Relaxed structures from a DFT study of gaseous PEt3; name: triethylphosphine

They can include metastable forms and fragments. An ion may have rearranged or come apart. Learned potentials proposed many of the starting structures.

The neutral form of PEt3 (6 C, 15 H and 1 P atoms, singlet), relaxed in ωB97X-D3(BJ):
22
pbc="F F F"
P 0.169 0.598 0.131
C 1.81 0.22 -2.131
C 1.347 -0.447 -0.835
H 0.97 0.389 -2.823
H 2.55 -0.402 -2.659
H 2.272 1.198 -1.927
H 0.888 -1.431 -1.039
H 2.216 -0.632 -0.183
C 0.972 -0.572 2.567
C -0.166 -0.539 1.547
H 1.903 -0.961 2.124
H 0.723 -1.216 3.426
H 1.187 0.438 2.952
H -1.088 -0.178 2.033
H -0.384 -1.552 1.166
C -2.581 1.06 -0.282
C -1.368 0.328 -0.857
H -2.839 0.691 0.724
H -3.47 0.925 -0.919
H -2.386 2.141 -0.197
H -1.566 -0.755 -0.946
H -1.161 0.698 -1.874

The cation of PEt3 (6 C, 15 H and 1 P atoms, charge +1, doublet), relaxed in ωB97X-D3(BJ):
22
pbc="F F F"
P 0.42 0.42 -0.414
C -0.995 -0.453 1.794
C -0.099 0.69 1.285
H -1.917 -0.545 1.201
H -0.47 -1.42 1.781
H -1.286 -0.245 2.834
H 0.814 0.794 1.893
H -0.619 1.66 1.318
C -1.898 1.614 -1.424
C -0.951 0.421 -1.581
H -2.682 1.562 -2.193
H -2.396 1.613 -0.443
H -1.37 2.571 -1.549
H -0.505 0.38 -2.588
H -1.475 -0.542 -1.432
C 2.616 -1.114 0.389
C 1.461 -1.036 -0.612
H 3.222 -2.006 0.179
H 2.253 -1.197 1.424
H 3.275 -0.236 0.318
H 0.782 -1.906 -0.525
H 1.82 -1.024 -1.655
